Relaxed surfaces of Nb5Si3 (P63/mcm)

Miller indices refer to the conventional cell with roughly a = 7.6 Å, c = 5.3 Å. A slab's termination, or an adsorbate's site, needn't be the most stable one. Unless it was free, the lattice is the bulk crystal's, which may come from another functional.

A (21-31) slab (50 Nb and 30 Si atoms), relaxed in r2SCAN:
80
Lattice="9.2012 0 0 2.887 12.6096 0 0 0 25.3278" pbc="T T F"
Si 7.563 11.523 7.46
Nb 5.971 2.722 7.794
Nb 4.646 7.537 7.843
Si 7.303 7.538 7.935
Si 1.073 4.69 8.086
Nb 9.639 2.104 8.177
Si 4.894 5.037 8.253
Si 2.077 8.018 8.296
Nb 5.124 12.422 8.281
Nb 7.061 0.052 8.414
Nb 9.141 9.619 8.405
Nb 7.61 4.838 8.451
Si 4.513 0.961 8.753
Nb 3.084 3.163 8.849
Nb 5.996 9.65 8.798
Nb 2.912 10.542 8.865
Nb 9.187 6.658 9.523
Si 7.592 2.486 9.694
Nb 2.93 5.958 9.771
Nb 7.519 11.338 10.13
Nb 5.951 6.776 10.228
Si 3.975 8.502 10.233
Nb 9.2 0.509 10.451
Nb 9.88 3.674 10.495
Nb 5.35 3.767 10.495
Si 10.139 11.14 10.471
Si 7.86 8.76 10.56
Si 4.871 11.333 10.557
Nb 10.524 8.541 10.796
Nb 2.927 1.321 10.908
Nb 6.044 0.791 11.08
Si 7.675 5.017 11.122
Si 10.504 6.115 11.827
Nb 2.911 10.28 11.975
Nb 5.896 9.438 12.122
Nb 7.597 2.563 12.305
Nb 2.982 4.239 12.488
Si 1.086 2.187 12.567
Nb 3.698 7.383 12.614
Si 7.056 12.208 12.598
Si 4.925 2.533 12.73
Nb 8.282 7.358 12.714
Nb 8.998 10.502 12.84
Si 10.895 12.554 12.761
Nb 4.383 12.178 13.023
Nb 6.084 5.303 13.206
Nb 9.069 4.461 13.353
Si 10.677 8.626 13.501
Nb 3.049 1.34 14.248
Si 4.305 9.724 14.206
Nb 6.166 0.81 14.42
Nb 1.456 6.2 14.532
Si 7.109 3.408 14.77
Si 4.12 5.981 14.768
Nb 6.631 10.974 14.833
Nb 11.301 11.067 14.833
Nb 9.094 1.622 14.877
Si 1.841 3.601 14.857
Si 8.005 6.239 15.094
Nb 6.029 7.965 15.1
Nb 4.462 3.403 15.198
Nb 9.05 8.783 15.556
Si 4.388 12.255 15.634
Nb 2.793 8.083 15.805
Nb 9.068 4.199 16.462
Nb 5.984 5.091 16.529
Nb 8.896 11.578 16.479
Si 4.58 1.171 16.575
Nb 2.032 2.08 16.914
Nb 2.84 5.122 16.922
Nb 4.371 9.903 16.877
Nb 6.856 2.319 17.047
Si 9.903 6.723 17.032
Si 7.086 9.704 17.075
Nb 8.655 0.027 17.151
Si 10.907 10.051 17.242
Si 4.677 7.203 17.393
Nb 7.334 7.204 17.485
Nb 6.01 12.018 17.534
Si 4.417 3.217 17.867

A (21-30) slab (50 Nb and 30 Si atoms), relaxed in r2SCAN:
80
Lattice="5.2496 0 0 0 19.9933 0 0 0 26.2615" pbc="T T F"
Si 3.937 16.505 7.47
Si 3.937 0.684 7.607
Nb 3.937 8.917 7.808
Nb 2.652 3.001 7.893
Nb 5.223 3.001 7.893
Si 1.312 10.067 7.897
Nb 3.937 14.083 8.328
Nb 1.312 15.813 8.255
Si 1.312 5.167 8.45
Nb 3.937 5.875 8.36
Si 3.937 11.51 8.363
Nb 2.63 18.548 8.564
Nb 5.245 18.548 8.564
Si 1.312 0.889 8.811
Nb 1.312 7.659 8.872
Nb 1.312 12.54 8.898
Si 3.937 3.694 9.996
Si 3.937 7.772 10.026
Nb 3.937 16.1 10.102
Nb 3.937 1.121 10.206
Nb 2.626 10.044 10.286
Nb 5.248 10.044 10.286
Si 1.312 17.146 10.393
Nb 1.312 2.968 10.532
Nb 3.937 12.809 10.724
Si 3.937 18.632 10.866
Nb 0.008 5.726 11.059
Nb 2.617 5.726 11.059
Nb 1.312 14.608 11.076
Nb 1.312 19.656 11.209
Si 1.312 12.024 11.424
Si 1.312 8.032 11.483
Si 3.937 14.851 12.424
Nb 3.937 3.221 12.506
Si 3.937 10.789 12.488
Nb 3.937 8.212 12.588
Nb 0 17.155 12.696
Nb 2.624 17.155 12.696
Si 1.312 4.248 12.859
Nb 3.937 19.991 13.068
Nb 1.312 9.999 13.193
Si 3.937 5.749 13.403
Nb 0 12.835 13.566
Nb 2.625 12.835 13.566
Nb 1.312 1.785 13.673
Nb 1.312 6.776 13.755
Si 1.312 15.139 13.837
Si 1.312 19.201 13.774
Si 3.937 1.965 14.779
Si 3.937 17.966 14.838
Nb 3.937 10.334 15.053
Nb 2.632 4.271 15.202
Nb 5.242 4.271 15.202
Nb 3.937 15.382 15.185
Si 1.312 11.358 15.396
Nb 1.312 17.181 15.538
Nb 3.937 7.029 15.73
Si 3.937 12.844 15.868
Nb 0.002 19.946 15.975
Nb 2.623 19.946 15.975
Nb 1.312 8.876 16.055
Si 1.312 2.224 16.235
Nb 1.312 13.89 16.16
Si 1.312 6.302 16.265
Nb 3.937 2.338 17.39
Nb 3.937 17.45 17.364
Si 3.937 9.108 17.45
Nb 0.005 11.441 17.698
Nb 2.62 11.441 17.698
Si 3.937 4.83 17.812
Nb 1.312 4.122 17.901
Nb 1.312 15.907 17.933
Si 1.312 18.48 17.899
Nb 3.937 14.177 18.007
Nb 0.027 6.996 18.368
Nb 2.598 6.996 18.368
Si 3.937 19.923 18.364
Nb 1.312 1.079 18.454
Si 1.312 9.313 18.654
Si 1.312 13.485 18.792

A (10-10) slab (20 Nb and 12 Si atoms), relaxed in r2SCAN:
32
Lattice="5.2496 0 0 0 7.5568 0 0 0 26.4688" pbc="T T F"
Si 1.312 2.314 7.407
Si 3.937 5.243 7.407
Nb 0 0 7.805
Nb 2.625 0 7.805
Nb 3.937 2.746 8.222
Nb 1.312 4.811 8.222
Si 3.937 0.798 9.945
Si 1.312 6.759 9.945
Nb 1.312 1.915 9.997
Nb 3.937 5.642 9.997
Nb 3.937 2.832 11.579
Nb 1.312 4.725 11.579
Nb 0 0 12.137
Nb 2.625 0 12.137
Si 1.312 2.292 12.548
Si 3.937 5.265 12.548
Si 3.937 1.486 13.92
Si 1.312 6.07 13.92
Nb 0 3.778 14.332
Nb 2.625 3.778 14.332
Nb 1.312 0.946 14.89
Nb 3.937 6.61 14.89
Nb 3.937 1.864 16.472
Si 1.312 2.98 16.524
Si 3.937 4.576 16.524
Nb 1.312 5.693 16.472
Nb 1.312 1.032 18.246
Nb 3.937 6.524 18.246
Nb 0 3.778 18.664
Nb 2.625 3.778 18.664
Si 3.937 1.465 19.061
Si 1.312 6.092 19.061

A (22-41) slab (60 Nb and 36 Si atoms), relaxed in r2SCAN:
96
Lattice="12.9359 0 0 6.3142 11.2902 0 0 0 25.4455" pbc="T T F"
Si 6.554 0.653 7.577
Si 3.732 5.228 7.58
Si 2.533 1.482 7.828
Nb 6.027 8.573 7.819
Nb 4.993 2.865 8.062
Nb 7.94 2.916 8.095
Nb 6.415 5.508 8.108
Nb 12.917 2.136 8.287
Nb 8.198 10.245 8.274
Si 18.602 10.978 8.542
Nb 14.788 6.783 8.872
Nb 13.315 9.649 8.894
Si 8.631 0.476 8.992
Si 4.422 7.136 8.967
Si 8.098 7.631 8.996
Si 10.607 3.283 9.108
Nb 14.94 3.733 9.078
Nb 10.619 11.233 9.05
Nb 16.414 9.579 9.428
Nb 9.014 5.287 9.657
Nb 12.358 5.371 9.697
Nb 10.731 8.157 9.68
Si 6.612 3.884 10.026
Nb 6.308 1.238 10.142
Nb 4.163 4.833 10.167
Nb 1.396 0.816 10.305
Si 3.822 2.218 10.344
Nb 11.087 0.958 10.408
Nb 6.331 9.317 10.478
Si 13.008 3.024 10.785
Nb 6.288 6.359 10.823
Si 9.036 9.906 10.773
Nb 8.558 2.432 10.916
Si 12.061 10.114 11.048
Si 14.723 5.53 11.086
Nb 13.431 7.856 11.294
Nb 16.476 7.677 11.434
Nb 14.791 10.618 11.415
Si 10.905 6.403 11.586
Nb 10.637 3.753 11.796
Nb 8.467 7.498 11.773
Si 8.176 4.828 12.103
Nb 4.175 0.562 12.307
Nb 2.428 3.225 12.309
Nb 5.832 3.406 12.51
Si 6.964 1.104 12.687
Nb 12.794 4.921 12.732
Si 4.408 5.548 12.686
Nb 10.563 8.778 12.714
Si 10.079 1.305 12.758
Si 6.013 8.151 12.76
Nb 17.525 10.293 12.935
Nb 12.867 1.846 13.139
Nb 7.993 10.474 13.137
Si 15.181 8.871 13.343
Nb 12.72 9.946 13.65
Nb 14.89 6.201 13.673
Si 12.452 7.296 13.86
Nb 8.566 3.081 14.03
Nb 6.881 6.022 14.011
Nb 9.926 5.843 14.152
Si 11.296 3.585 14.397
Si 8.634 8.168 14.36
Nb 14.799 11.266 14.53
Nb 4.133 7.34 14.623
Si 14.321 3.793 14.673
Si 10.349 10.675 14.66
Nb 5.956 1.451 15.038
Nb 4.09 4.382 14.968
Si 0.285 0.19 15.102
Nb 2.711 1.592 15.141
Nb 10.735 1.171 15.304
Nb 6.258 8.865 15.278
Si 16.745 9.815 15.42
Nb 10.999 8.328 15.748
Nb 12.626 5.542 15.765
Nb 14.343 8.412 15.788
Nb 6.943 4.12 16.017
Si 12.75 10.415 16.337
Nb 12.738 2.466 16.395
Nb 8.417 9.966 16.368
Si 8.412 1.933 16.454
Si 15.259 6.068 16.45
Si 5.999 6.562 16.479
Nb 10.042 4.05 16.552
Nb 8.569 6.916 16.573
Si 4.755 2.721 16.904
Nb 4.126 0.272 17.158
Nb 2.223 3.454 17.172
Nb 16.942 8.191 17.338
Nb 15.417 10.783 17.35
Nb 18.364 10.834 17.384
Si 1.574 0.927 17.617
Nb 4.395 5.126 17.627
Si 10.489 1.756 17.868
Si 6.689 8.471 17.865

A (20-21) slab (40 Nb and 24 Si atoms), relaxed in r2SCAN:
64
Lattice="7.5568 0 0 3.7784 12.3718 0 0 0 25.6871" pbc="T T F"
Si 5.409 12.32 7.559
Nb 4.009 0.855 7.858
Si 4.528 5.798 8.1
Nb 1.051 2.631 8.166
Nb 1.916 5.409 8.209
Nb 3.866 9.97 8.252
Si 9.044 11.117 8.455
Si 6.126 2.27 8.679
Nb 8.18 8.632 8.714
Nb 3.773 3.319 9.079
Si 3.047 7.628 9.142
Nb 6.675 4.825 9.44
Nb 6.641 10.907 9.445
Nb 11.214 12.336 9.434
Nb 5.647 7.862 9.563
Si 2.333 1.204 9.902
Si 1.554 4.142 10.341
Nb 4.789 0.685 10.564
Nb 3.811 5.472 10.621
Nb 8.523 6.845 10.737
Si 4.545 10.136 10.75
Nb 9.45 9.982 10.763
Nb 7.603 2.105 10.986
Si 5.289 3.389 11.312
Si 6.051 6.437 11.677
Nb 3.742 7.775 11.873
Nb 6.646 9.145 11.997
Si 10.523 12.231 12.091
Nb 5.633 12.266 12.112
Nb 2.92 2.763 12.192
Nb 7.524 4.344 12.399
Si 2.299 5.657 12.745
Si 9.036 8.701 12.942
Nb 3.811 10.015 13.288
Nb 8.415 11.595 13.495
Si 0.812 2.127 13.596
Nb 5.703 2.092 13.575
Nb 4.689 5.213 13.69
Nb 7.593 6.583 13.814
Si 5.284 7.921 14.01
Si 6.046 10.969 14.375
Nb 11.289 12.253 14.701
Si 6.79 4.222 14.938
Nb 1.885 4.377 14.924
Nb 2.812 7.513 14.95
Nb 2.768 1.301 15.123
Nb 7.524 8.886 15.066
Si 9.781 10.216 15.347
Si 5.223 0.782 15.785
Nb 5.688 6.496 16.124
Nb 4.694 3.451 16.242
Nb 4.66 9.533 16.247
Nb 7.678 2.022 16.253
Si 8.289 6.73 16.545
Nb 7.562 11.039 16.608
Nb 3.155 5.726 16.973
Si 5.209 12.088 17.008
Si 2.291 3.241 17.233
Nb 7.469 4.388 17.435
Nb 9.419 8.95 17.479
Nb 10.285 11.727 17.521
Si 6.807 8.56 17.587
Nb 3.548 1.131 17.829
Si 5.927 2.038 18.128

A (31-40) slab (60 Nb and 36 Si atoms), relaxed in r2SCAN with the first 38 atoms held:
96
Lattice="5.2496 0 0 0 27.2463 0 0 0 25.9921" pbc="T T F"
Nb 3.937 9.174 11.02
Nb 1.312 15.984 11.016
Nb 0 18.863 11.17
Nb 2.625 18.863 11.17
Si 1.312 10.219 11.279
Si 1.312 21.183 11.342
Si 3.937 0.824 11.604
Si 3.937 11.788 11.667
Nb 0 3.144 11.775
Nb 2.625 3.144 11.775
Nb 3.937 6.022 11.93
Nb 1.312 12.833 11.925
Si 3.937 24.066 12.055
Nb 1.312 7.861 12.385
Nb 3.937 21.481 12.376
Si 1.312 5.276 12.705
Nb 3.937 16.51 12.835
Nb 1.312 23.32 12.831
Nb 0 26.198 12.985
Nb 2.625 26.198 12.985
Si 1.312 17.554 13.094
Si 1.312 1.272 13.157
Si 3.937 8.159 13.419
Si 3.937 19.123 13.482
Nb 0 10.479 13.59
Nb 2.625 10.479 13.59
Nb 3.937 13.358 13.745
Nb 1.312 20.168 13.74
Si 3.937 4.155 13.87
Nb 3.937 1.571 14.191
Nb 1.312 15.196 14.2
Si 1.312 12.612 14.521
Nb 1.312 3.409 14.646
Nb 3.937 23.845 14.65
Nb 0 6.288 14.8
Nb 2.625 6.288 14.8
Si 1.312 24.89 14.909
Si 1.312 8.608 14.972
Nb 3.937 21.84 7.598
Si 1.312 22.92 7.574
Si 3.937 24.452 7.985
Si 3.937 13.534 8.23
Nb 2.64 15.864 8.327
Nb 5.234 15.864 8.327
Si 3.937 9.378 8.38
Si 1.312 18.094 8.512
Nb 3.937 18.722 8.468
Nb 1.312 25.414 8.469
Nb 1.312 20.603 8.77
Nb 1.312 8.755 9.231
Nb 3.937 1.82 9.358
Si 1.312 2.932 9.413
Nb 3.937 7.014 9.411
Nb 2.631 11.493 9.362
Nb 5.243 11.493 9.362
Si 1.312 13.83 9.424
Si 3.937 4.442 9.718
Si 3.937 20.804 9.877
Nb 0.001 23.105 9.964
Nb 2.623 23.105 9.964
Nb 3.937 25.974 10.095
Nb 1.312 5.51 10.165
Si 3.937 16.733 10.328
Nb 1.312 0.526 10.52
Nb 3.937 14.19 10.772
Si 1.312 25.194 10.948
Si 3.937 15.478 15.179
Si 3.937 26.427 15.28
Nb 1.312 0.239 15.519
Nb 0.001 17.768 15.484
Nb 2.624 17.768 15.484
Nb 3.937 20.603 15.655
Nb 1.312 22.482 15.813
Nb 3.937 8.824 16
Si 3.937 11.399 15.983
Si 1.312 19.942 16.243
Nb 3.937 3.924 16.417
Nb 1.312 10.7 16.353
Nb 0.001 13.648 16.521
Nb 2.624 13.648 16.521
Si 1.312 4.965 16.843
Nb 1.312 2.4 17.14
Si 3.937 22.842 17.145
Si 3.937 6.484 17.179
Nb 1.312 7.586 17.196
Nb 0.004 25.178 17.209
Nb 2.62 25.178 17.209
Nb 3.937 0.67 17.313
Si 1.312 15.686 17.57
Nb 3.937 16.145 17.68
Nb 1.312 18.14 18.134
Si 1.312 0.045 18.166
Si 3.937 18.589 18.235
Nb 0.029 20.839 18.28
Nb 2.596 20.839 18.28
Si 1.312 23.167 18.363
